Relaxed structures from a DFT study of these cases:
- W on Ga's site with added H near the interface of amorphous Al2O3 on amorphous InGa3Zn2O8
- W on Ga's site near the interface of amorphous Al2O3 on amorphous InGa3Zn2O8

They can include metastable forms and reference structures, such as a clean host or a free molecule. Learned potentials proposed many of the starting structures, and made any amorphous part.

A periodic cell (Al52Ga29In10O158WZn20, charge +3), relaxed in HSE06:
270
Lattice="11 0 0 0 11 0 0 0 25.3497" pbc="T T T"
Ga 8.376 3.797 0.221
O 7.825 9.335 0.231
O 0.257 9.914 0.243
Zn 7.169 0.191 0.466
Zn 3.595 0.789 0.5
In 2.522 3.919 0.468
Ga 5.553 5.202 0.922
Ga 9.577 9.076 0.883
O 5.873 7.155 0.954
O 8.959 5.366 1.144
O 3.704 5.529 1.137
In 10.93 6.128 1.094
Ga 3.221 7.345 1.062
O 5.808 3.08 1.216
O 1.401 7.725 1.19
O 3.322 10.123 1.436
O 8.993 2.73 1.616
O 3.021 2.279 1.681
Zn 10.938 2.819 1.689
O 0.415 0.916 1.78
Zn 1.463 10.011 1.849
O 9.027 10.459 2.149
O 6.148 0.195 2.175
O 0.851 4.432 2.263
O 9.88 7.716 2.261
Ga 6.011 1.971 2.614
O 5.991 5.378 2.782
Zn 8.378 6.346 2.764
O 3.973 7.956 2.752
Ga 5.682 7.209 2.994
Ga 4.173 10.016 3.002
Ga 10.287 0.324 3.162
Zn 8.656 3.501 3.278
O 7.317 7.897 3.306
Ga 2.858 1.869 3.442
In 7.409 9.92 3.394
O 0.455 9.796 3.603
Ga 10.928 7.976 3.746
O 1.228 6.705 3.796
O 4.67 2.391 3.919
Zn 4.859 4.429 3.93
O 2.938 0.116 3.952
O 7.208 2.23 4.032
Ga 1.41 4.816 3.972
O 9.993 1.853 4.228
O 8.707 5.091 4.248
O 5.469 9.879 4.282
Zn 3.005 7.13 4.449
O 1.788 2.826 4.542
O 3.21 5.092 4.685
O 8.804 10.674 4.846
O 5.167 7.186 5.108
Zn 1.76 10.071 5.107
Ga 8.354 1.438 5.275
O 10.184 7.788 5.397
Ga 5.6 2.287 5.603
O 2.968 8.697 5.573
Zn 10.817 2.923 5.664
O 5.951 4.133 5.684
O 0.649 4.678 5.711
Ga 4.773 8.913 5.689
In 7.848 4.946 6.113
In 2.539 3.752 6.4
Zn 4.925 5.825 6.399
In 9.404 9.375 6.368
O 6.797 1.128 6.464
O 8.893 2.835 6.455
Zn 10.847 6.256 6.484
O 7.342 9.258 6.615
O 4.053 2.223 6.683
O 0.546 10.086 6.715
O 4.993 10.056 7.135
O 9.216 5.706 7.346
O 0.98 2.491 7.421
O 1.287 6.988 7.63
Zn 1.112 0.587 7.707
O 3.655 4.998 7.693
O 6.276 5.782 7.814
W 6.649 10.399 7.83
Ga 0.683 8.618 8.006
O 8.479 0.22 8.249
Ga 4.171 1.509 8.346
O 9.856 8.76 8.34
In 8.171 2.364 8.36
O 2.879 0.253 8.679
O 4.136 8.022 8.742
Ga 5.199 4.464 8.848
Zn 2.787 6.501 8.776
O 5.723 0.731 8.928
Ga 0.312 2.921 9.127
O 6.635 3.349 9.21
Zn 9.165 5.431 9.211
O 6.738 9.317 9.237
In 6.046 7.283 9.313
Ga 3.311 9.485 9.319
O 9.623 3.512 9.425
O 10.987 1.005 9.526
O 1.439 9.313 9.501
O 4.131 2.913 9.562
O 1.544 4.061 9.858
Ga 9.338 0.107 9.967
O 7.953 6.888 10.018
Ga 9.414 8.027 9.974
O 4.883 5.735 10.152
O 10.473 6.562 10.22
Zn 1.578 0.121 10.36
Zn 6.146 1.888 10.502
O 8.186 1.423 10.562
O 2.415 6.862 10.834
Ga 2.908 3.274 10.873
O 9.603 9.594 11.004
O 3.209 9.799 11.201
In 0.791 5.492 11.319
O 2.223 1.631 11.416
In 9.202 2.763 11.783
Ga 4.144 6.323 11.776
Zn 7.659 6.326 11.927
Ga 2.218 8.388 11.987
O 5.19 1.448 12.107
O 10.983 3.682 12.108
O 3.376 4.544 12.123
O 5.862 7.211 12.109
O 8.137 4.52 12.2
Zn 3.752 0.237 12.449
O 10.264 1.071 12.791
Ga 1.047 1.434 12.891
O 8.327 7.965 12.921
Ga 9.758 9.136 12.893
O 0.582 8.385 12.951
O 3.416 7.521 13.105
O 0.703 5.717 13.374
Ga 6.538 8.394 13.45
O 2.053 10.952 13.44
Ga 6.181 1.949 13.544
O 8.029 2.157 13.653
O 6.002 3.767 13.774
Zn 4.097 4.114 13.822
O 6.375 10.184 13.761
Al 0.194 4.117 13.923
Al 7.83 4.142 13.903
O 1.379 2.765 14.02
Al 0.728 7.155 14.326
O 9.684 10.073 14.458
Ga 9.399 0.984 14.608
O 9.536 4.061 14.599
O 7.499 5.686 14.784
Al 3.738 7.54 14.925
O 4.184 5.734 15.029
O 5.758 7.654 15.042
O 3.426 9.342 15.141
Al 2.07 10.48 15.149
O 5.49 1.428 15.196
O 10.302 7.352 15.296
O 2.078 6.878 15.367
Al 6.423 10.893 15.354
O 3.291 3.463 15.545
Al 5.872 5.828 15.62
Al 1.511 2.543 15.818
O 0.844 4.324 15.795
Al 8.756 6.561 15.76
O 8.027 0.418 15.908
O 10.538 1.942 15.857
Al 2.529 5.177 15.872
O 2.315 0.978 16.016
Al 9.961 9.046 15.984
O 0.718 9.668 15.997
O 8.282 8.281 16.109
Al 4.791 2.769 16.236
Al 9.822 3.594 16.384
O 5.831 4.187 16.516
O 5.762 9.823 16.548
Al 6.627 8.252 16.748
Al 4.105 9.383 16.793
O 9.027 5.223 16.928
O 8.129 2.917 16.953
O 4.092 7.659 17.01
O 6.736 6.428 17.159
Al 7.359 4.47 17.377
Al 8.009 1.255 17.479
O 2.626 5.315 17.614
O 4.346 1.994 17.702
O 1.606 2.603 17.743
Al 1.19 9.649 17.741
O 2.937 10.236 17.654
Al 2.735 1.058 17.916
O 10.256 9.161 18.045
O 10.398 3.509 18.173
Al 2.913 6.99 18.15
O 1.466 7.993 18.231
O 6.585 0.666 18.337
Al 1.273 4.356 18.377
O 0.966 0.243 18.543
O 9.426 0.851 18.455
Al 10.987 1.835 18.512
O 6.907 8.57 18.479
O 0.208 5.757 18.598
Al 9.543 5.103 18.941
Al 7.329 6.875 18.941
Al 10.836 7.465 18.953
O 7.576 4.842 19.089
O 9.08 6.911 19.062
Al 5.188 1.602 19.234
Al 9.528 10.28 19.307
Al 6.45 10.11 19.384
O 3.444 0.964 19.682
O 4.798 9.389 19.651
O 3.54 6.818 19.77
O 6.006 2.974 20.136
O 1.989 4.256 20.075
O 6.057 6.498 20.132
O 0.562 1.919 20.209
O 8.041 10.107 20.206
Al 1.075 0.163 20.43
Al 6.225 4.751 20.543
O 5.79 0.517 20.634
Al 4.98 7.874 20.645
O 2.192 9.74 20.591
O 9.858 4.723 20.653
O 0.262 7.516 20.673
O 10.531 10.328 20.72
Al 3.844 10.501 20.656
Al 3.023 5.524 20.831
Al 1.392 3.03 21.228
Al 6.637 1.887 21.468
O 4.454 4.681 21.473
Al 0.117 5.837 21.505
Al 1.805 8.15 21.53
O 6.281 8.68 21.658
O 1.856 6.25 21.922
O 3.675 8.131 21.921
Al 7.705 9.593 21.867
O 8.32 2.36 21.952
O 7.268 4.888 22.044
Al 8.971 4.229 22.137
O 1.08 0.426 22.217
O 2.773 2.467 22.245
O 0.462 3.946 22.369
Al 10.713 10.182 22.536
O 3.986 10.915 22.468
Al 4.197 3.416 22.69
O 9.189 9.053 22.673
O 5.695 2.493 22.847
O 9.866 6.015 22.753
O 7.208 0.082 22.865
Al 2.55 0.829 22.981
O 0.903 8.853 23.024
Al 8.528 1.367 23.429
Al 5.473 10.721 23.437
Al 6.669 5.734 23.477
Al 9.328 7.473 23.491
Al 4.256 7.893 23.537
O 5.131 6.424 23.707
O 10.028 0.478 23.82
O 9.319 3.75 23.931
Al 0.087 3.923 24.045
O 7.683 7.083 24.019
O 5.429 9.114 24.206
O 4.095 3.446 24.468
O 2.115 0.595 24.63
Al 5.797 2.598 24.739
O 2.915 8.002 24.674
O 7.597 1.918 24.846
O 6.688 4.521 24.848
Al 1.095 8.426 24.771
O 5.283 0.802 24.858
O 10.322 7.713 24.944
O 1.002 5.117 24.95
Al 6.654 8.12 25.044
O 0.503 2.575 25.106
Al 0.4 0.752 25.152

A periodic cell (Al52Ga29In10O158WZn20, charge +2, net moment 1 μB), relaxed in HSE06:
270
Lattice="11 0 0 0 11 0 0 0 25.3497" pbc="T T T"
Ga 8.342 3.86 0.252
O 7.78 9.359 0.27
O 0.214 9.92 0.282
In 2.494 3.946 0.396
Zn 3.528 0.808 0.538
Zn 7.095 0.189 0.562
Ga 5.526 5.271 0.937
O 5.763 7.21 0.94
Ga 9.521 9.105 0.948
Ga 3.248 7.349 1.041
O 3.669 5.52 1.105
O 5.783 3.093 1.222
O 8.884 5.441 1.177
In 10.883 6.176 1.197
O 1.399 7.743 1.201
O 3.312 10.161 1.512
O 8.981 2.813 1.645
O 0.34 0.996 1.723
O 2.953 2.347 1.656
Zn 10.925 2.897 1.659
Zn 1.475 9.787 1.837
O 8.899 10.499 2.235
O 5.991 0.191 2.325
O 0.734 4.506 2.338
O 9.817 7.776 2.344
Ga 5.991 2.036 2.647
O 3.858 7.935 2.745
O 5.928 5.452 2.797
Zn 8.278 6.375 2.813
Ga 4.262 10.216 3.036
Ga 10.261 0.388 3.075
Ga 5.551 7.269 3.133
Zn 8.619 3.608 3.303
O 7.219 7.914 3.341
Ga 2.802 2.031 3.429
O 0.388 9.84 3.523
In 7.318 9.919 3.567
O 4.625 2.515 3.888
Zn 4.745 4.547 3.933
O 1.053 6.755 3.889
Ga 10.778 8.059 3.902
O 3.005 0.295 3.957
O 7.245 2.291 3.966
Ga 1.262 4.842 4.071
O 9.983 1.747 4.318
O 8.662 5.166 4.321
Zn 2.875 7.187 4.367
O 5.342 9.743 4.43
O 1.706 2.887 4.567
O 3.08 5.142 4.7
Zn 1.663 10.418 4.922
O 4.887 7.232 5.083
O 8.534 10.617 5.093
Ga 8.322 1.476 5.279
Ga 5.461 2.433 5.587
O 5.906 4.226 5.636
O 10.176 7.97 5.618
O 2.652 8.808 5.62
Zn 10.753 2.859 5.818
O 0.52 4.677 5.809
Ga 4.522 8.876 5.954
O 6.614 1.131 6.214
In 7.805 4.962 6.224
Zn 4.791 5.86 6.389
O 8.77 2.845 6.511
In 2.435 3.859 6.517
O 0.533 10.312 6.5
O 4.023 2.418 6.75
Zn 10.749 6.283 6.652
In 9.435 9.582 6.67
O 4.713 10.44 7.049
Ga 1.46 8.702 7.129
O 7.184 9.067 7.22
O 0.99 2.426 7.442
O 9.152 5.744 7.486
O 6.275 6.01 7.626
O 1.288 6.996 7.589
W 6.554 10.715 7.568
O 3.635 5.088 7.746
Zn 1.415 0.499 7.802
O 4.254 8.107 7.914
O 8.538 0.29 7.97
Ga 4.417 1.969 8.479
In 8.103 2.338 8.541
O 9.915 9.192 8.649
O 2.03 9.643 8.582
O 6.129 1.294 8.743
Ga 3.877 9.839 8.75
Zn 2.837 6.633 8.798
Ga 5.414 4.82 8.94
In 6.153 7.699 8.878
O 3.237 0.709 8.957
O 7.121 4.057 9.089
Ga 0.388 2.756 9.195
Zn 8.766 5.229 9.292
O 5.786 9.885 9.376
O 0.223 0.846 9.592
O 9.695 3.284 9.557
O 4.465 3.326 9.687
Ga 9.604 10.804 9.714
O 1.608 3.963 9.855
O 4.862 6.282 9.994
O 7.81 7.277 9.991
Ga 9.523 7.976 9.974
Zn 1.894 0.092 10.346
O 10.12 6.3 10.342
O 8.326 1.019 10.492
Zn 6.437 0.39 10.626
O 2.145 6.883 10.684
Ga 3.056 3.356 10.869
O 9.79 9.479 11.113
O 3.038 9.748 11.117
In 0.711 5.401 11.236
O 2.426 1.722 11.496
In 9.223 2.585 11.72
Zn 7.859 6.307 11.813
Ga 4.434 6.351 11.813
Ga 2.217 8.289 11.907
O 5.35 1.009 12.066
O 0.022 3.551 12.096
O 8.227 4.442 12.142
O 3.566 4.655 12.078
Zn 3.712 0.099 12.445
O 6.082 6.943 12.395
Ga 1.107 1.491 12.834
O 10.331 1.048 12.852
Ga 9.87 9.085 12.925
O 3.526 7.514 12.991
O 8.515 7.814 13.029
O 0.674 8.334 13.017
O 0.671 5.652 13.323
Ga 6.208 1.846 13.441
O 2.043 10.975 13.45
O 8.055 2.079 13.595
Ga 6.757 8.238 13.575
O 6.021 3.655 13.677
Zn 4.147 4.112 13.805
Al 7.852 4.078 13.834
O 6.575 10.034 13.79
Al 0.189 4.059 13.887
O 1.406 2.762 14.049
Al 0.744 7.069 14.306
O 9.734 10.017 14.497
Ga 9.466 0.93 14.61
O 9.549 4.001 14.602
O 7.52 5.594 14.799
Al 3.78 7.503 14.848
O 4.235 5.703 15.015
O 5.532 1.352 15.13
O 5.798 7.606 15.11
O 3.442 9.302 15.103
Al 2.072 10.451 15.127
O 2.137 6.814 15.289
O 10.369 7.282 15.35
Al 6.496 10.832 15.331
O 3.336 3.43 15.53
Al 5.904 5.783 15.636
Al 8.805 6.49 15.727
Al 1.526 2.508 15.827
O 0.866 4.296 15.837
O 8.076 0.393 15.917
O 10.578 1.905 15.901
Al 2.568 5.133 15.866
O 2.338 0.94 16.025
Al 10.002 8.983 15.999
O 0.754 9.631 16.023
O 8.307 8.202 16.104
Al 4.836 2.695 16.184
Al 9.854 3.562 16.389
O 5.868 4.121 16.486
O 5.794 9.794 16.542
Al 6.644 8.203 16.752
Al 4.128 9.35 16.751
O 9.053 5.186 16.941
O 8.165 2.881 16.979
O 4.106 7.638 17.022
O 6.74 6.365 17.191
Al 7.381 4.433 17.373
Al 8.044 1.22 17.484
O 2.646 5.298 17.611
O 4.395 1.944 17.671
O 2.981 10.199 17.655
O 1.641 2.568 17.755
Al 1.234 9.621 17.751
Al 2.774 1.024 17.904
O 10.266 9.12 18.062
O 10.429 3.482 18.192
Al 2.937 6.968 18.154
O 1.484 7.963 18.247
O 6.62 0.633 18.349
Al 1.282 4.332 18.357
O 9.451 0.813 18.473
Al 0.016 1.8 18.501
O 6.925 8.533 18.48
O 0.994 0.208 18.558
O 0.22 5.732 18.621
Al 7.338 6.832 18.943
Al 9.555 5.07 18.95
Al 10.842 7.442 18.954
O 7.587 4.795 19.098
O 9.086 6.875 19.079
Al 5.215 1.57 19.222
Al 9.531 10.239 19.319
Al 6.462 10.074 19.372
O 3.481 0.945 19.669
O 4.819 9.361 19.677
O 3.549 6.793 19.783
O 1.982 4.237 20.076
O 6.06 6.463 20.131
O 0.563 1.893 20.216
O 6.013 2.939 20.154
O 8.039 10.068 20.223
Al 1.066 0.141 20.442
Al 6.229 4.721 20.541
O 5.798 0.483 20.642
O 2.2 9.739 20.609
O 9.842 4.71 20.681
O 0.257 7.511 20.68
Al 4.985 7.841 20.657
O 10.525 10.301 20.736
Al 3.863 10.491 20.663
Al 3.015 5.5 20.834
Al 1.369 3.026 21.232
Al 6.635 1.847 21.486
O 4.449 4.649 21.468
Al 0.103 5.836 21.516
Al 1.798 8.142 21.537
O 6.291 8.608 21.686
O 1.852 6.239 21.925
O 3.663 8.132 21.921
Al 7.681 9.569 21.884
O 8.307 2.346 21.996
O 7.249 4.878 22.063
O 1.056 0.406 22.234
O 2.753 2.446 22.241
Al 8.944 4.21 22.154
O 0.459 3.954 22.387
O 3.977 10.922 22.486
Al 10.691 10.175 22.554
Al 4.192 3.377 22.673
O 9.168 9.054 22.707
O 9.868 6.029 22.781
O 7.183 0.072 22.88
O 5.683 2.445 22.866
Al 2.525 0.817 22.99
O 0.872 8.835 23.038
Al 8.496 1.345 23.475
Al 6.641 5.748 23.479
Al 9.308 7.474 23.531
Al 4.238 7.906 23.537
Al 5.45 10.751 23.476
O 5.097 6.426 23.691
O 10.011 0.482 23.848
O 9.285 3.783 23.962
O 7.654 7.092 24.049
Al 0.05 3.984 24.056
O 5.407 9.13 24.207
O 4.077 3.432 24.445
O 2.088 0.583 24.64
O 2.89 8.02 24.671
Al 5.775 2.6 24.767
Al 1.051 8.415 24.78
O 5.258 0.798 24.925
O 7.569 1.901 24.894
O 6.654 4.545 24.865
O 0.936 5.174 25
O 10.277 7.725 25
O 0.52 2.619 25.078
Al 6.618 8.139 25.063
Al 0.38 0.774 25.178

A periodic cell (Al52Ga29In10O158WZn20, charge +1, net moment 2 μB), relaxed in HSE06:
270
Lattice="11 0 0 0 11 0 0 0 25.3497" pbc="T T T"
Ga 8.343 3.888 0.214
O 7.833 9.351 0.225
O 0.255 9.89 0.275
In 2.515 3.884 0.408
Zn 7.444 0.28 0.658
Zn 3.58 0.656 0.658
O 5.589 7.192 0.716
Ga 5.527 5.243 0.946
Ga 9.558 9.074 0.907
Ga 3.428 7.323 0.992
O 8.925 5.447 1.133
O 3.671 5.453 1.131
O 5.785 3.17 1.207
In 10.947 6.173 1.194
O 1.494 7.701 1.175
O 8.952 2.815 1.61
Zn 10.898 2.87 1.631
O 0.33 0.986 1.731
O 2.958 2.277 1.667
O 3.259 10.108 1.753
Zn 1.418 9.666 1.876
O 6.244 0.323 2.198
O 8.949 10.51 2.154
O 0.719 4.468 2.305
O 9.838 7.77 2.295
Ga 6.004 2.067 2.614
Zn 8.267 6.376 2.735
O 5.961 5.506 2.793
O 3.909 7.801 2.785
Ga 10.267 0.371 3.099
O 7.231 7.954 3.161
Zn 8.626 3.623 3.273
Ga 2.781 1.978 3.444
Ga 5.586 7.268 3.382
In 7.259 9.971 3.447
Ga 3.821 9.85 3.461
O 0.338 9.815 3.58
O 4.608 2.516 3.85
Zn 4.721 4.551 3.866
O 0.923 6.715 3.881
Ga 10.678 8.05 3.918
O 7.219 2.395 3.982
Ga 1.216 4.805 4.038
O 2.84 0.325 4.162
O 9.947 1.763 4.308
O 8.666 5.196 4.28
Zn 2.766 7.113 4.308
O 5.39 9.687 4.386
O 1.694 2.92 4.546
O 3.053 5.176 4.617
O 8.511 10.628 5.003
O 2.917 8.889 5.07
Zn 1.542 10.302 5.107
Ga 8.259 1.476 5.246
O 5.11 7.163 5.221
Ga 5.456 2.44 5.539
O 5.88 4.247 5.597
O 9.997 7.958 5.595
Zn 10.693 2.86 5.818
O 0.455 4.672 5.775
Ga 4.581 8.807 5.97
O 6.58 1.143 6.185
In 7.785 4.953 6.162
O 8.728 2.824 6.527
In 2.378 3.848 6.465
Zn 4.758 5.755 6.463
Zn 10.703 6.295 6.562
In 9.159 9.517 6.65
O 4.017 2.461 6.713
O 0.46 10.281 6.669
O 4.635 10.411 6.992
O 7.17 8.979 7.314
O 0.95 2.439 7.428
O 9.121 5.717 7.453
O 1.204 7.082 7.53
W 6.476 10.741 7.611
O 3.431 5.125 7.677
O 6.249 5.869 7.723
Zn 1.456 0.557 7.777
Ga 0.787 8.774 7.804
O 4.202 8.068 7.875
O 8.586 0.202 8.096
Ga 4.407 2.004 8.429
In 8.087 2.328 8.546
O 10.059 8.985 8.553
Zn 2.775 6.663 8.7
Ga 3.85 9.814 8.667
O 6.132 1.378 8.764
In 6.142 7.701 8.815
O 1.998 9.631 8.824
O 3.196 0.739 8.866
Ga 5.569 4.803 9.144
Ga 0.403 2.749 9.198
Zn 8.832 5.196 9.272
O 7.218 4.033 9.354
O 5.67 9.872 9.407
O 9.714 3.262 9.549
O 0.227 0.852 9.622
O 4.452 3.361 9.652
Ga 9.572 10.911 9.765
O 1.601 3.969 9.867
O 4.89 6.288 10.037
O 7.771 7.305 10.009
Ga 9.47 7.958 9.985
O 10.109 6.298 10.349
Zn 1.942 0.096 10.358
Zn 6.361 0.407 10.608
O 8.273 1.07 10.555
O 2.108 6.928 10.639
Ga 3.06 3.378 10.862
O 9.755 9.51 11.039
In 0.722 5.418 11.231
O 3.054 9.786 11.237
O 2.432 1.746 11.489
In 9.203 2.637 11.717
Zn 7.837 6.32 11.803
Ga 4.444 6.374 11.835
Ga 2.217 8.303 11.897
O 5.335 1.044 12.095
O 0.015 3.576 12.103
O 3.575 4.669 12.079
O 8.24 4.482 12.182
O 6.083 6.945 12.447
Zn 3.717 0.114 12.523
O 10.324 1.069 12.832
Ga 1.101 1.526 12.822
Ga 9.869 9.127 12.892
O 3.501 7.505 13
O 8.514 7.865 12.989
O 0.652 8.355 12.992
O 0.68 5.676 13.319
O 2.022 0.028 13.489
Ga 6.218 1.87 13.454
O 8.062 2.11 13.623
Ga 6.765 8.265 13.587
O 6.027 3.679 13.692
Zn 4.15 4.129 13.809
O 6.577 10.059 13.806
Al 0.193 4.085 13.889
Al 7.859 4.104 13.86
O 1.413 2.792 14.044
Al 0.741 7.098 14.295
O 9.736 10.043 14.474
Ga 9.469 0.957 14.601
O 9.559 4.032 14.615
O 7.526 5.623 14.813
Al 3.776 7.524 14.859
O 4.235 5.725 15.022
O 5.544 1.374 15.146
O 5.804 7.63 15.123
O 3.442 9.327 15.107
Al 2.072 10.482 15.152
O 2.128 6.838 15.289
O 10.366 7.307 15.341
Al 6.505 10.854 15.349
O 3.343 3.451 15.533
Al 5.907 5.809 15.645
Al 8.81 6.511 15.746
Al 1.532 2.53 15.825
O 0.874 4.317 15.838
O 8.093 0.401 15.925
O 10.587 1.926 15.885
Al 2.569 5.155 15.865
O 2.349 0.97 16.04
Al 10.002 9.012 15.983
O 0.744 9.661 16.031
O 8.313 8.23 16.106
Al 4.841 2.716 16.195
Al 9.862 3.576 16.393
O 5.872 4.144 16.494
O 5.797 9.81 16.549
Al 6.653 8.224 16.766
Al 4.132 9.369 16.762
O 9.062 5.201 16.945
O 8.171 2.894 16.973
O 4.1 7.652 17.013
O 6.754 6.386 17.194
Al 7.391 4.446 17.375
Al 8.053 1.232 17.493
O 2.652 5.314 17.609
O 2.969 10.217 17.644
O 4.403 1.96 17.679
O 1.647 2.591 17.762
Al 1.225 9.642 17.765
Al 2.779 1.044 17.916
O 10.277 9.143 18.078
O 10.435 3.496 18.191
Al 2.936 6.985 18.152
O 1.486 7.98 18.243
O 6.632 0.633 18.347
Al 1.288 4.352 18.358
O 9.467 0.842 18.476
Al 0.029 1.823 18.521
O 6.939 8.542 18.492
O 0.998 0.233 18.569
O 0.225 5.751 18.601
Al 9.566 5.084 18.952
Al 7.347 6.841 18.954
Al 10.848 7.456 18.96
O 7.606 4.802 19.095
O 9.095 6.887 19.083
Al 5.231 1.564 19.224
Al 9.557 10.273 19.33
Al 6.471 10.07 19.408
O 4.805 9.37 19.634
O 3.489 0.95 19.672
O 3.555 6.803 19.774
O 6.054 2.922 20.14
O 1.983 4.256 20.074
O 6.055 6.45 20.11
O 0.577 1.912 20.234
O 8.069 10.112 20.22
Al 1.084 0.166 20.465
Al 6.234 4.708 20.535
O 5.805 0.472 20.634
Al 4.996 7.849 20.625
O 2.194 9.755 20.59
O 9.875 4.714 20.672
O 0.274 7.512 20.68
Al 3.869 10.482 20.67
Al 3.036 5.506 20.827
O 10.543 10.329 20.754
Al 1.397 3.04 21.242
O 4.456 4.606 21.404
Al 6.663 1.829 21.485
Al 0.131 5.837 21.528
Al 1.816 8.16 21.527
O 6.339 8.634 21.573
O 1.885 6.259 21.923
O 3.679 8.204 21.876
Al 7.707 9.594 21.878
O 8.338 2.353 21.972
O 7.272 4.878 22.039
Al 8.962 4.223 22.141
O 1.086 0.416 22.262
O 2.765 2.451 22.257
O 0.492 3.982 22.386
O 3.996 10.939 22.478
Al 10.716 10.181 22.573
Al 4.213 3.383 22.661
O 9.187 9.06 22.705
O 9.864 6.03 22.763
O 7.2 0.107 22.852
O 5.701 2.446 22.85
Al 2.558 0.822 23.033
O 0.904 8.838 23.032
Al 6.645 5.764 23.443
O 5.084 6.41 23.439
Al 8.529 1.373 23.459
Al 9.317 7.475 23.528
Al 4.276 7.919 23.479
Al 5.463 10.81 23.5
O 10.025 0.476 23.865
O 9.316 3.76 23.94
O 7.651 7.111 24.027
Al 0.081 3.959 24.056
O 5.45 9.15 24.126
O 4.098 3.467 24.424
O 2.953 8.024 24.642
O 2.142 0.539 24.686
Al 5.754 2.589 24.767
O 6.674 4.581 24.833
Al 1.12 8.389 24.77
O 5.191 0.843 24.912
O 7.577 1.916 24.864
O 0.967 5.14 24.995
O 10.329 7.702 24.972
Al 6.627 8.181 25.039
O 0.553 2.585 25.062
Al 0.43 0.743 25.205
